Relaxed structures: amorphous SiO2/HfO2 with an oxide layer of 50% Li and 50% Zr

Each slab has the added oxide between SiO2 below and HfO2 above. Learned potentials melted, quenched and relaxed it. DFT then relaxed only its middle, for up to 12 steps.

A slab (Hf24Li4O106Si24Zr4), relaxed in r2SCAN:
162
Lattice="10.5 0 0 0 10.5 0 0 0 28" pbc="T T F"
O 7.487 4.775 5.028
O 4.785 4.361 5.137
O 6.222 2.207 5.3
O 2.153 3.563 5.497
O 9.976 4.324 5.461
O 9.567 6.902 5.493
Si 6.265 3.812 5.586
O 1.538 8.068 5.713
O 0.274 1.742 5.787
Si 8.825 5.439 5.79
O 9.984 9.557 5.882
O 6.051 10.086 5.86
O 8.296 1.01 5.953
Si 0.625 3.317 6.031
Si 3.409 4.463 6.02
O 2.889 5.972 6.041
O 4.306 8.141 6.117
Si 10.488 8.053 6.231
Si 6.728 1.001 6.284
Si 9.77 0.587 6.374
Si 2.859 7.511 6.481
Si 5.507 8.925 6.863
O 6.395 3.799 7.206
O 8.242 5.737 7.277
O 6.797 7.999 7.301
O 0.604 3.731 7.585
O 3.838 4.085 7.554
O 6.477 1.127 7.911
O 0.049 7.833 7.883
O 9.853 0.628 7.981
Si 7.15 6.618 8.094
O 2.609 7.785 8.065
Si 5.287 4.387 8.216
O 4.895 9.647 8.181
O 5.663 5.964 8.282
Li 7.683 2.852 8.536
Si 1.277 8.313 8.872
Si 5.695 0.218 9.035
O 1.353 9.945 9.042
Si 0.111 3.444 9.108
O 9.077 3.779 9.217
Si 0.171 0.502 9.323
O 7.777 6.818 9.515
O 0.739 1.976 9.557
O 5.772 3.689 9.644
O 4.544 1.019 9.815
Li 8.906 5.544 9.908
O 6.85 10.138 9.989
O 0.888 4.289 10.281
O 9.52 0.113 10.383
O 1.021 7.888 10.407
O 7.605 2.023 10.515
Si 8.001 0.446 10.819
O 3.114 2.993 10.814
Si 6.514 3.127 10.995
Si 4.009 1.706 11.159
Si 1.681 3.468 11.434
O 5.389 2.242 11.864
Si 0.873 8.407 11.977
O 3.332 0.758 12.249
O 6.929 4.04 12.236
O 7.91 0.048 12.345
O 1.099 2.167 12.259
O 1.116 10.008 12.339
O 9.859 8.166 12.478
O 1.887 4.611 12.568
O 2.16 7.633 12.643
Si 1.828 0.84 12.916
Hf 8.075 8.746 13.27
O 7.549 6.858 13.563
Zr 5.812 3.296 13.839
O 3.791 3.333 13.92
Si 2.533 4.363 14.009
Si 2.46 7.338 14.208
O 6.409 9.561 14.257
O 1.931 0.96 14.533
O 3.087 5.817 14.504
O 8.809 4.665 14.559
Si 7.598 5.747 14.708
O 0.988 7.343 14.832
O 3.594 8.315 14.807
O 6.646 1.889 14.882
O 6.158 4.984 14.867
O 1.478 3.665 15.041
O 8.967 9.313 14.979
O 9.547 1.812 15.499
Hf 7.913 0.567 15.629
Hf 4.981 9.489 15.591
Li 0.483 0.269 15.715
Zr 9.965 3.73 15.874
Li 4.503 5.378 15.89
Hf 9.945 7.674 15.973
O 7.906 6.543 16.113
Hf 2.615 2.159 16.225
O 4.205 0.765 16.316
O 3.977 3.626 16.554
O 10.483 5.79 16.719
O 0.523 9.107 16.698
O 6.737 9.63 16.784
O 1.307 0.963 17.333
O 8.395 3.957 17.312
O 4.35 8.97 17.546
O 8.127 0.932 17.633
O 1.042 3.558 17.573
O 4.614 5.913 17.717
O 9.072 7.802 17.936
Zr 8.036 6.001 18.146
Hf 4.537 0.556 18.359
O 5.812 2.201 18.443
Hf 1.053 5.565 18.409
O 3.249 2.177 18.524
Hf 4.527 3.912 18.455
O 1.913 7.373 18.514
Hf 1.116 9.226 18.538
Hf 7.87 9.43 18.463
Hf 7.825 2.695 18.732
Zr 4.659 7.491 18.805
O 6.644 7.496 18.755
Hf 1.048 2.109 18.965
O 6.535 4.666 19.102
O 2.787 4.804 19.231
O 9.739 5.353 19.234
O 9.847 9.978 19.208
O 2.76 10.232 19.232
O 9.691 2.243 19.288
O 6.168 10.179 19.287
O 1.037 3.523 20.812
O 4.539 3.519 20.81
O 8.034 3.521 20.809
O 1.041 8.772 20.816
O 4.535 8.771 20.809
O 8.036 8.77 20.812
O 1.037 0.8 21.008
O 4.535 0.799 21.009
O 8.036 0.797 21.006
O 4.537 6.048 21.004
O 8.037 6.049 21.006
O 1.038 6.05 21.006
Hf 2.787 4.936 21.292
Hf 6.286 4.936 21.293
Hf 9.786 4.938 21.294
Hf 2.786 10.185 21.298
Hf 6.285 10.186 21.294
Hf 9.787 10.187 21.297
Hf 1.037 2.273 22.396
Hf 4.536 2.273 22.397
Hf 8.035 2.274 22.394
Hf 1.039 7.521 22.398
Hf 4.537 7.522 22.394
Hf 8.037 7.522 22.397
O 2.785 1.126 22.823
O 6.287 1.127 22.819
O 9.786 1.128 22.821
O 2.788 3.568 22.768
O 6.287 3.57 22.77
O 9.784 3.57 22.767
O 2.788 6.375 22.819
O 6.287 6.377 22.818
O 9.788 6.377 22.821
O 2.79 8.818 22.774
O 6.284 8.819 22.769
O 9.786 8.818 22.772

A slab (Hf24Li4O106Si24Zr4), relaxed in r2SCAN:
162
Lattice="10.5 0 0 0 10.5 0 0 0 28" pbc="T T F"
O 8.751 1.072 5.035
O 0.899 1.515 5.152
O 9.747 3.645 5.243
O 7.981 8.925 5.313
O 6.188 0.344 5.513
O 9.071 6.394 5.519
O 3.649 1.097 5.567
Si 9.928 2.061 5.623
Si 7.746 10.481 5.752
O 7.373 4.471 5.891
Si 8.949 4.845 6.024
Si 2.13 1.106 6.15
Si 8.864 7.868 6.194
O 10.311 8.581 6.273
Si 5.07 1.144 6.365
O 5.533 2.681 6.531
O 1.906 10.106 6.727
Si 6.373 3.944 7.042
O 9.815 1.931 7.252
O 2.064 2.247 7.284
O 8.029 0.079 7.358
O 5.334 5.141 7.383
Si 0.784 9.171 7.41
O 9.45 4.824 7.581
O 8.181 7.773 7.679
O 4.922 0.519 7.865
O 1.421 7.861 8.096
Si 9.256 0.728 8.191
O 7.304 3.575 8.336
O 10.433 10.126 8.422
O 3.167 4.187 8.532
Si 2.384 2.801 8.747
Si 4.35 5.271 8.651
O 3.718 6.763 8.731
Si 8.566 4.478 8.915
Si 4.109 0.278 9.237
Si 7.844 7.478 9.231
Si 2.661 7.873 9.161
O 3.248 9.389 9.24
O 3.155 1.581 9.498
O 8.674 1.131 9.622
O 1.039 3.09 9.55
O 8.095 5.889 9.558
O 6.326 7.617 9.779
O 5.118 5.249 10.079
O 8.838 8.389 10.12
O 9.259 3.866 10.278
O 5.214 0.241 10.378
O 2.103 7.344 10.553
Si 0.192 3.259 10.888
Si 5.603 6.602 10.892
Si 8.805 1.148 11.234
O 10.26 6.18 11.191
O 10.216 1.866 11.561
Si 1.031 7.028 11.678
O 4.495 7.475 11.684
Si 9.259 8.663 11.674
O 7.498 1.81 11.899
O 1.041 3.961 12.042
O 6.574 6.032 12.027
O 0.384 8.541 11.957
O 8.927 10.21 11.953
Zr 5.736 0.793 12.156
Hf 8.552 5.765 12.284
O 4.325 2.17 12.479
Li 1.479 9.935 12.544
O 8.528 7.683 12.69
O 5.821 9.454 12.835
O 1.75 6.283 12.945
Si 4.607 8.388 13.05
O 3.262 9.33 13.173
Si 1.057 4.864 13.423
Li 7.574 2.624 13.69
O 7.654 4.494 13.661
O 10.007 5.304 13.711
Si 4.425 2.637 14.04
O 0.864 0.192 14.233
O 4.943 7.406 14.35
O 5.813 1.654 14.363
O 4.832 4.142 14.359
O 9.166 2.453 14.717
O 1.51 4.064 14.713
Zr 6.2 5.606 14.787
O 7.642 10.434 14.807
O 3.191 2.017 14.864
Zr 2.74 10.325 14.994
Hf 9.591 0.488 15.146
Si 6.231 0.406 15.432
Zr 8.986 4.405 15.357
O 8.033 6.552 15.353
O 4.864 9.986 15.476
O 2.491 8.541 15.809
Hf 1.466 2.683 16.29
O 7.239 4.234 16.298
O 9.666 9.363 16.439
Hf 4.613 7.92 16.518
O 5.757 6.222 16.646
O 2.419 0.776 16.78
O 10.275 1.331 16.829
O 6.509 1.059 16.893
O 10.282 3.961 16.915
O 3.143 6.37 16.992
O 10.214 6.695 17.004
Hf 8.395 7.842 16.972
O 6.477 8.735 17.149
Hf 1.511 7.537 17.329
Li 5.068 2.167 17.651
Li 8.471 2.499 17.704
O 2.394 3.538 17.66
O 3.784 8.778 18.079
O 4.993 3.84 18.303
Hf 6.547 5.04 18.322
Hf 10.085 10.445 18.429
Hf 3.373 5.072 18.531
Hf 9.873 5.192 18.507
O 1.173 9.109 18.478
Hf 6.754 10.296 18.538
O 8.244 6.499 18.636
Hf 2.923 10.473 18.571
O 8.467 9.13 18.652
O 8.287 4.01 18.754
O 4.809 0.812 18.941
O 8.31 1.093 18.943
O 1.368 6.127 18.941
O 1.226 1.103 19.076
O 4.938 6.3 19.061
O 3.063 5.151 20.629
O 6.565 5.152 20.627
O 10.071 5.158 20.632
O 3.065 10.403 20.625
O 6.569 10.401 20.625
O 10.064 10.408 20.627
O 3.066 2.429 20.822
O 6.568 2.428 20.821
O 10.067 2.436 20.818
O 3.066 7.678 20.824
O 6.568 7.678 20.822
O 10.068 7.684 20.821
Hf 1.314 1.317 21.107
Hf 4.816 1.315 21.109
Hf 8.318 1.316 21.111
Hf 1.316 6.565 21.116
Hf 4.816 6.564 21.112
Hf 8.319 6.567 21.111
Hf 3.066 3.9 22.213
Hf 6.567 3.9 22.211
Hf 10.067 3.901 22.213
Hf 3.067 9.151 22.209
Hf 6.569 9.151 22.21
Hf 10.068 9.154 22.211
O 1.315 2.752 22.636
O 4.817 2.752 22.635
O 8.319 2.752 22.638
O 1.317 5.195 22.592
O 4.815 5.193 22.585
O 8.314 5.194 22.583
O 1.317 8.005 22.639
O 4.817 8.003 22.636
O 8.318 8.003 22.638
O 1.315 10.446 22.58
O 4.816 10.444 22.582
O 8.315 10.444 22.586

A slab (Hf24Li4O106Si24Zr4), relaxed in r2SCAN:
162
Lattice="10.5 0 0 0 10.5 0 0 0 29" pbc="T T F"
O 8.5 3.417 5.255
O 6.526 1.433 5.773
Si 7.221 2.867 6.174
O 3.839 0.305 6.343
O 5.876 3.805 6.387
Si 9.366 3.855 6.644
Si 5.399 0.698 6.739
O 9.153 5.465 6.797
O 0.466 3.497 6.864
O 6.089 9.77 7.007
O 1.533 9.385 7.194
Si 2.679 0.043 7.49
O 8.234 2.994 7.526
O 3.312 3.668 7.487
O 7.688 7.738 7.585
O 1.906 1.447 7.722
Si 4.943 3.433 7.698
Si 1.785 3.06 7.789
O 5.182 1.82 7.93
Si 8.811 6.591 7.917
O 10.291 7.312 8.11
Si 6.584 8.789 8.174
Si 1.046 8.331 8.373
O 2.461 7.602 8.816
O 5.242 8.067 8.797
O 3.459 9.999 8.836
O 5.672 4.279 8.878
O 8.081 5.749 9.115
O 7.314 9.8 9.223
O 1.367 3.552 9.286
Si 3.756 8.474 9.368
O 0.505 9.265 9.587
Si 6.834 4.953 9.81
O 7.671 3.785 10.552
O 5.978 5.989 10.761
Si 1.364 3.616 10.904
O 3.992 8.071 10.922
Si 7.352 9.749 10.863
Si 10.47 9.133 11.109
O 10.378 4.257 11.213
O 8.888 9.463 11.246
O 9.343 1.859 11.447
O 6.564 8.443 11.392
Si 8.944 3.472 11.513
O 2.769 4.253 11.505
Si 5.408 7.345 11.451
O 6.636 0.55 11.553
O 1.399 2.2 11.682
O 0.431 7.698 11.71
O 0.702 10.319 11.898
Si 0.186 1.293 12.243
O 4.507 2.213 12.187
Si 5.585 1.086 12.713
Si 3.745 3.586 12.674
O 8.384 3.715 12.98
O 4.881 7.076 12.964
Li 3.252 8.08 13.059
O 4.952 4.55 13.167
Si 0.488 7.271 13.307
O 4.781 10.274 13.263
Li 8.287 1.893 13.479
O 10.055 6.018 13.63
O 10.274 1.381 13.789
O 1.977 6.9 13.834
O 6.426 1.672 13.966
O 2.746 3.402 13.97
Si 5.369 5.887 14.003
O 10.423 8.625 14.015
O 6.92 6.197 14.225
Li 1.088 4.78 14.498
Zr 8.604 4.987 14.614
O 3.071 0.975 14.767
Si 4.104 10.223 14.763
O 3.44 8.781 14.9
O 10.026 3.695 15.201
Si 3.006 2.487 15.327
O 4.566 5.909 15.436
Si 10.406 8.966 15.595
Hf 10.34 1.852 15.755
O 7.22 3.902 15.816
O 4.457 2.979 15.927
Li 7.697 7.544 15.859
O 5.146 0.005 15.971
Hf 6.428 2.038 16.018
Zr 2.646 7.161 15.951
O 8.844 9.077 16.025
O 0.721 10.335 15.967
O 8.333 1.308 16.075
O 1.812 5.332 16.159
O 1.715 2.615 16.293
O 0.827 7.842 16.337
O 8.676 5.976 16.438
Hf 4.775 4.731 17.227
O 10.229 1.152 17.746
Zr 8.342 10.306 17.688
O 6.455 0.868 17.777
Hf 8.03 4.738 17.822
O 3.028 8.767 17.773
O 3.167 0.804 17.889
O 6.295 3.334 17.895
Hf 1.373 4.56 17.899
O 3.576 6.287 17.851
O 6.683 8.826 17.886
O 9.966 3.793 17.974
O 3.228 3.735 18.129
Hf 4.834 10.047 18.085
Zr 1.337 10.228 18.118
O 6.223 5.866 18.176
O 10.026 9.151 18.285
O 1.156 6.283 19.004
O 8.541 6.278 19.129
O 8.357 0.971 19.445
Hf 10.017 2.269 19.445
Hf 2.953 7.464 19.359
Hf 6.756 7.474 19.364
Hf 6.526 2.1 19.514
Hf 3.157 2.152 19.471
Hf 10.049 7.573 19.469
O 4.872 0.761 19.707
O 1.31 0.989 19.666
O 4.819 8.397 19.742
O 1.333 3.478 19.849
O 8.216 3.486 19.865
O 1.419 8.715 19.886
O 4.846 3.324 20.03
O 8.29 8.638 20.001
O 3.075 2.247 21.57
O 6.571 2.251 21.573
O 10.077 2.255 21.568
O 3.076 7.499 21.561
O 6.576 7.503 21.565
O 10.075 7.505 21.569
O 3.075 4.773 21.757
O 6.577 4.778 21.76
O 10.075 4.782 21.767
O 3.077 10.026 21.764
O 6.578 10.03 21.758
O 10.077 10.031 21.756
Hf 1.326 8.913 22.047
Hf 4.827 8.912 22.047
Hf 8.327 8.914 22.048
Hf 1.323 3.663 22.052
Hf 4.826 3.658 22.051
Hf 8.326 3.665 22.054
Hf 3.077 6.247 23.145
Hf 6.577 6.249 23.148
Hf 3.076 0.996 23.154
Hf 6.577 0.996 23.154
Hf 10.078 0.998 23.15
Hf 10.077 6.252 23.154
O 1.322 2.29 23.526
O 4.822 2.291 23.53
O 8.328 2.29 23.524
O 1.328 7.542 23.52
O 4.825 7.541 23.519
O 8.326 7.543 23.522
O 1.328 5.101 23.578
O 4.826 5.1 23.571
O 8.324 5.102 23.582
O 1.325 10.348 23.576
O 4.829 10.349 23.575
O 8.327 10.348 23.576

A slab (Hf24Li4O106Si24Zr4), relaxed in r2SCAN:
162
Lattice="10.5 0 0 0 10.5 0 0 0 28" pbc="T T F"
O 1.021 2.878 5.208
O 8.848 3.365 5.188
O 9.662 0.844 5.338
O 8.934 8.699 5.335
O 3.728 3.622 5.373
O 1.872 5.429 5.395
O 8.555 5.945 5.417
O 5.6 1.878 5.676
Si 10.038 2.383 5.728
O 6.349 4.383 5.67
Si 2.183 3.877 5.803
Si 7.954 4.515 5.934
O 3.03 7.819 6.022
Si 5.149 3.364 6.121
Si 9.135 7.288 6.137
Si 8.817 10.15 6.07
O 4.617 9.996 6.19
O 7.244 10.468 6.187
Si 1.817 6.752 6.35
O 0.26 7.228 6.314
Si 5.798 0.552 6.566
Si 4.233 8.568 6.857
O 5.679 7.827 7.052
O 10.024 2.492 7.355
O 2.139 3.711 7.424
O 8.171 4.303 7.549
O 8.223 7.359 7.495
O 9.385 9.998 7.571
O 4.959 3.397 7.749
O 2.187 6.271 7.861
O 5.723 0.973 8.148
Si 6.803 7.678 8.221
Si 9.48 3.697 8.297
O 0.044 4.913 8.4
O 3.749 8.803 8.371
O 1.15 9.013 8.368
Si 1.66 4.864 8.456
Si 10.202 9.527 8.852
Si 5.277 2.357 8.961
O 6.313 6.373 9.114
Si 2.393 8.443 9.338
O 7.025 8.83 9.341
O 9.161 3.228 9.745
O 9.513 8.325 9.718
O 4.016 2.019 9.843
O 6.537 2.882 9.871
O 10.236 0.263 9.968
O 2.195 4.747 9.988
Li 4.23 0.238 10.063
O 1.631 7.205 10.096
Si 8.112 8.414 10.514
Si 6.189 6.335 10.74
O 3.066 9.186 10.664
Li 2.82 3.015 10.777
Si 1.487 5.868 11.059
Si 9.725 3.718 11.185
O 7.633 6.996 11.222
O 4.952 7.313 11.159
O 0.019 5.135 11.264
O 0.215 2.451 11.444
Si 6.775 3.408 11.402
O 5.983 4.876 11.415
Si 10.23 0.873 11.494
O 5.323 10.024 11.526
Si 4.338 8.737 11.666
O 8.146 9.412 11.741
O 8.287 3.839 11.925
O 6.33 2.193 12.377
O 2.105 6.342 12.443
O 0.702 0.049 12.495
O 8.916 1.066 12.508
O 2.483 3.514 12.466
Zr 6.851 0.267 12.75
O 10.249 7.731 13.091
O 3.695 8.552 13.153
Li 3.007 5.061 13.431
O 6.427 8.519 13.428
Zr 8.405 8.066 13.717
Zr 1.574 8.163 13.695
Si 2.255 2.697 13.785
O 3.149 1.337 13.912
Zr 10.246 0.554 14.309
O 0.722 2.384 14.343
O 5.547 0.289 14.404
O 8.393 10.005 14.602
O 8.045 6.577 14.893
Hf 5.057 8.68 14.873
O 0.785 9.58 14.938
Si 4.105 0.743 15.045
O 2.81 3.677 14.962
O 2.128 6.991 15.164
Li 0.582 4.208 15.291
O 3.574 9.83 15.56
O 6.521 8.84 16.328
O 4.274 1.657 16.402
O 9.573 1.222 16.517
O 4.501 7.566 16.458
O 9.527 4.62 16.61
O 6.974 1.341 16.7
O 6.995 4.623 16.724
O 4.244 4.861 16.832
Hf 8.22 6.318 16.826
O 9.205 8.244 16.8
Hf 3.05 3.244 16.947
O 1.676 4.803 16.863
Hf 2.899 6.459 16.931
Hf 8.05 10.062 16.873
Hf 8.068 2.977 17.156
O 1.269 9.962 17.935
O 1.427 2.693 18.035
Hf 0.253 1.095 18.217
Hf 5.49 1.203 18.236
Hf 0.238 4.744 18.232
O 6.706 6.677 18.177
O 1.402 6.857 18.201
Hf 0.134 8.379 18.232
Hf 5.434 8.375 18.164
Hf 5.626 4.87 18.27
O 6.734 10.033 18.472
O 6.684 3 18.599
O 9.422 6.354 18.63
O 4.164 2.998 18.678
O 9.43 3.025 18.677
O 4.161 6.569 18.742
O 4.241 10.046 18.656
O 9.302 10.084 18.673
O 0.051 1.271 20.328
O 5.304 1.274 20.348
O 0.052 4.766 20.332
O 5.302 4.772 20.347
O 0.052 8.271 20.33
O 5.304 8.268 20.346
O 2.776 1.27 20.535
O 8.023 1.267 20.532
O 2.777 4.766 20.537
O 8.023 4.768 20.525
O 2.779 8.271 20.536
O 8.024 8.267 20.522
Hf 3.894 3.018 20.833
Hf 9.14 3.018 20.81
Hf 3.895 6.519 20.83
Hf 9.142 6.517 20.81
Hf 3.892 10.02 20.829
Hf 9.14 10.017 20.809
Hf 1.299 1.267 21.918
Hf 6.559 1.266 21.929
Hf 1.304 4.765 21.92
Hf 6.559 4.767 21.926
Hf 1.303 8.268 21.917
Hf 6.561 8.265 21.925
O 0.009 3.017 22.285
O 5.265 3.022 22.306
O 7.707 3.018 22.343
O 0.01 6.519 22.284
O 2.45 6.518 22.347
O 5.263 6.519 22.306
O 7.708 6.517 22.341
O 0.007 10.023 22.283
O 5.263 10.02 22.301
O 7.707 10.012 22.343
O 2.451 3.015 22.354
O 2.449 10.018 22.35

A slab (Hf24Li4O106Si24Zr4), relaxed in r2SCAN:
162
Lattice="10.5 0 0 0 10.5 0 0 0 29" pbc="T T F"
O 0.058 4.29 5.449
O 0.013 8.662 5.441
O 8.322 10.027 5.52
O 9.067 2.102 5.558
O 1.52 6.485 5.692
O 8.272 7.332 5.715
O 6.614 1.457 5.839
O 2.605 4.09 5.814
O 2.578 8.879 5.781
O 8.034 4.657 5.911
Si 9.26 3.594 6.118
Si 9.034 8.709 6.09
Si 8.101 0.973 6.194
Si 1.323 4.971 6.189
Si 1.286 8.006 6.169
O 4.821 10.1 6.204
O 4.25 2.17 6.298
O 4.728 7.453 6.335
O 4.949 4.838 6.637
Si 3.943 8.838 6.631
Si 5.319 1.043 6.694
Si 3.852 3.66 6.726
Si 8.076 6.075 6.718
Si 5.199 6.271 7.341
O 6.773 6.34 7.602
O 9.481 3.463 7.735
O 9.126 8.83 7.715
O 8.233 0.871 7.816
O 1.112 4.947 7.817
O 9.29 6.03 7.8
O 1.049 8.034 7.782
O 3.565 8.89 8.21
O 5.707 0.946 8.284
O 3.523 3.583 8.287
Si 10.117 4.784 8.439
Si 10.39 8.672 8.718
O 4.507 6.543 8.788
Si 7.152 0.854 9.036
O 1.491 1.993 9.063
O 0.278 10.143 9.236
Si 3.944 7.891 9.444
Si 2.708 3.019 9.554
O 7.106 10.001 9.925
O 7.579 2.053 10.044
O 10.001 4.768 10.015
O 10.028 7.76 9.996
Si 0.832 0.89 10.067
O 2.627 7.742 10.352
O 5.231 8.208 10.381
O 2.149 4.204 10.517
O 3.703 2.251 10.569
O 10.121 1.624 10.866
Si 5.941 9.513 10.959
O 4.775 0.084 11.072
O 2.004 0.37 11.064
Si 8.616 2.046 11.303
Si 3.483 0.943 11.504
Si 9.647 4.817 11.579
Si 9.88 7.721 11.598
O 8.649 3.582 11.891
O 9.002 6.317 11.925
Si 2.429 7.535 11.958
Si 2.096 4.576 12.097
O 9.167 9.015 12.188
O 2.831 6.007 12.315
O 0.827 7.639 12.301
O 8.091 0.967 12.375
O 6.656 9.203 12.387
O 0.489 4.766 12.455
O 3.25 8.614 12.772
Si 8.036 9.945 12.921
O 3.527 1.04 13.092
Li 7.396 6.242 13.145
O 2.565 3.587 13.235
Zr 4.071 9.489 14.402
O 5.694 0.096 14.515
O 8.309 9.907 14.488
Zr 3.094 2.257 14.74
Li 1.394 4.74 14.734
O 7.148 5.546 14.759
O 4.762 3.231 14.97
O 8.205 2.702 15.075
Li 0.83 7.652 15.173
O 2.748 0.154 15.307
O 4.306 7.745 15.308
O 1.226 3.023 15.591
Zr 6.604 3.729 15.655
O 9.485 7.197 15.748
O 1.781 6.251 15.873
Hf 6.627 0.068 16.197
Hf 9.27 9.191 16.175
O 0.701 9.329 16.2
O 7.219 8.494 16.446
Hf 7.666 6.51 16.46
Hf 9.553 2.747 16.558
O 8.732 0.703 16.817
Hf 3.419 6.798 16.777
O 8.29 4.4 16.946
Li 0.196 6.086 16.949
O 3.257 1.897 17.023
O 6.196 1.916 16.994
O 5.965 5.331 17.083
O 4.953 10.01 17.144
Hf 2.093 10.441 17.233
Hf 1.945 3.42 17.643
O 0.15 4.336 17.642
O 3.404 4.816 17.598
O 0.677 1.399 17.685
O 2.808 8.481 17.684
O 9.044 9.24 18.207
O 8.77 6.575 18.337
Hf 4.794 1.345 18.38
O 9.037 2.598 18.609
O 4.609 6.922 18.732
Hf 5.064 4.909 18.83
Hf 9.598 0.667 18.898
O 3.145 0.204 19.023
Zr 8.931 4.629 19.064
Hf 4.335 8.902 19.105
O 4.784 2.97 19.428
O 2.035 3.355 19.549
O 6.946 4.123 19.531
Hf 9.801 7.987 19.537
O 0.536 9.675 19.533
O 5.794 10.309 19.494
O 0.756 6.635 19.622
O 8.272 0.707 20.505
O 0.226 1.346 20.714
O 10.305 4.456 20.802
O 3.155 8.816 20.763
O 8.207 5.662 20.926
O 4.79 4.876 21.042
O 8.379 8.493 20.982
O 5.694 8.251 21.123
Hf 1.297 3.045 21.288
Hf 6.282 3.358 21.309
Hf 1.583 10.2 21.323
Hf 6.723 10.096 21.391
O 5.587 1.436 21.464
Hf 1.189 6.307 21.545
O 0.731 8.276 21.66
O 2.61 1.596 21.815
Hf 6.861 6.78 22.071
Hf 9.281 1.281 22.234
O 2.225 4.502 22.294
O 7.915 2.776 22.355
Hf 9.07 4.589 22.451
Hf 4.069 8.416 22.526
Hf 9.454 8.56 22.692
O 6.792 4.852 22.757
O 2.773 6.83 22.752
O 0.102 10.332 22.844
Hf 4.196 1.187 22.897
O 10.377 2.97 22.876
Hf 4.08 5.089 22.857
O 10.153 6.249 22.937
O 8.104 10.238 22.899
O 5.387 9.997 23.017
O 2.874 9.979 23.056
O 5.158 6.802 23.29
O 4.527 3.137 23.371
O 7.92 7.538 23.464

A slab (Hf24Li4O106Si24Zr4), relaxed in r2SCAN:
162
Lattice="10.5 0 0 0 10.5 0 0 0 28" pbc="T T F"
O 4.976 3.59 5.141
O 7.311 4.863 5.192
O 5.118 6.359 5.201
O 5.819 0.955 5.342
O 6.064 8.851 5.253
O 8.697 2.614 5.447
O 8.28 0.032 5.473
O 0.345 1.408 5.519
O 3.318 1.573 5.619
Si 5.746 4.946 5.657
Si 4.845 2.131 5.893
Si 5.002 7.804 5.931
O 3.46 8.271 5.856
Si 6.719 10.214 5.878
Si 9.296 1.217 6.023
Si 8.514 4.124 6.005
O 9.864 5.05 5.95
Si 1.825 1.175 6.197
O 1.703 10.051 6.203
O 1.164 7.209 6.408
Si 2.095 8.552 6.683
Si 0.31 5.913 6.982
O 5.679 4.941 7.29
O 5.481 2.404 7.403
O 1.847 2.175 7.485
O 7.958 3.794 7.501
O 5.318 7.782 7.531
O 6.62 9.999 7.515
O 9.252 0.925 7.653
O 1.253 4.799 7.714
Si 6.4 3.652 7.974
O 9.771 6.56 8.007
O 2.117 8.838 8.281
Si 1.799 3.466 8.464
Si 5.643 9.071 8.464
O 8.858 8.914 8.682
O 4.357 10.012 8.782
Si 9.142 10.492 8.95
O 3.225 3.752 9.086
Li 4.476 5.008 9.283
Si 9.281 7.445 9.265
Si 2.889 9.691 9.438
O 6.168 3.611 9.542
O 2.501 0.771 9.614
Li 4.061 2.099 9.583
O 0.798 2.859 9.642
O 0.063 0.19 9.716
O 8.061 0.722 9.886
O 6.178 8.71 9.938
O 8.13 6.609 10.02
Si 1.078 1.353 10.165
O 10.445 7.82 10.31
O 2.739 8.938 10.86
Si 6.004 3.266 11.196
O 4.632 2.478 11.385
Si 7.994 0.933 11.499
Si 6.13 9.015 11.566
O 7.243 2.34 11.707
O 6.129 4.769 11.734
O 1.313 1.397 11.769
Zr 7.555 6.178 11.886
Si 10.473 7.873 11.926
O 7.194 10.133 11.993
O 4.756 9.688 12.076
O 9.422 0.922 12.222
Li 2.859 3.046 12.15
O 0.862 6.618 12.338
O 6.294 7.631 12.326
O 0.473 9.354 12.434
Si 3.289 9.039 12.454
O 8.987 7.8 12.605
Si 0.399 0.445 12.744
Li 4.551 1.138 12.987
O 8.79 5.139 12.974
O 3.211 7.643 13.224
O 2.736 10.189 13.425
O 2.834 4.702 13.648
O 3.146 2.223 13.806
Hf 1.845 6.391 14.02
O 8.957 2.816 14.122
O 0.589 0.819 14.326
Si 9.144 4.414 14.359
O 8.342 10.34 14.533
Si 3.513 3.585 14.6
Zr 8.937 8.481 14.647
O 5.067 3.967 14.827
O 0.215 4.724 14.769
O 0.397 7.662 14.812
O 4.732 0.802 15.149
Hf 2.746 0.673 15.214
Hf 9.298 1.37 15.29
O 7.389 7.652 15.424
O 7.986 4.781 15.468
O 2.736 3.287 16.052
O 2.249 6.16 16.239
O 2.191 9.432 16.336
Zr 6.229 4.401 16.407
O 9.822 9.278 16.486
O 7.796 1.785 16.706
O 10.331 2.646 16.669
O 5.204 6.142 16.716
O 4.801 9.373 16.684
Hf 5.874 0.763 16.775
Hf 0.941 4.429 16.756
Zr 0.938 7.884 16.828
O 10.234 6.077 16.917
Hf 6.188 7.958 16.999
O 5.32 2.682 17.062
O 7.169 9.819 17.383
O 2.764 1.028 17.458
O 7.669 4.31 18.064
Hf 3.615 6.099 18.142
Hf 3.443 9.577 18.104
Hf 8.969 2.638 18.189
Hf 3.63 2.761 18.151
Hf 8.895 9.432 18.247
O 2.344 4.396 18.283
Hf 8.851 5.934 18.29
O 7.676 7.533 18.273
O 2.387 7.796 18.334
O 4.932 0.721 18.655
O 9.728 0.772 18.672
O 10.198 4.254 18.68
O 4.84 4.459 18.695
O 4.878 7.801 18.699
O 10.196 7.877 18.696
O 3.69 2.565 20.328
O 8.941 2.561 20.327
O 3.693 6.058 20.323
O 8.94 6.063 20.323
O 3.69 9.574 20.32
O 8.939 9.573 20.319
O 0.966 2.563 20.527
O 6.216 2.56 20.517
O 0.963 6.06 20.52
O 6.214 6.056 20.524
O 0.963 9.564 20.517
O 6.213 9.559 20.52
Hf 5.097 0.81 20.809
Hf 10.347 0.813 20.812
Hf 5.098 4.306 20.814
Hf 10.35 4.309 20.815
Hf 5.103 7.808 20.81
Hf 10.351 7.813 20.807
Hf 2.434 2.561 21.914
Hf 7.681 2.557 21.91
Hf 2.436 6.06 21.906
Hf 7.686 6.057 21.909
Hf 2.434 9.565 21.904
Hf 7.686 9.562 21.906
O 1.282 0.81 22.338
O 3.724 0.813 22.282
O 6.53 0.81 22.335
O 8.973 0.809 22.284
O 1.285 4.314 22.341
O 3.725 4.312 22.286
O 6.533 4.305 22.339
O 8.973 4.312 22.283
O 1.288 7.812 22.329
O 3.727 7.814 22.276
O 6.539 7.808 22.335
O 8.978 7.814 22.276
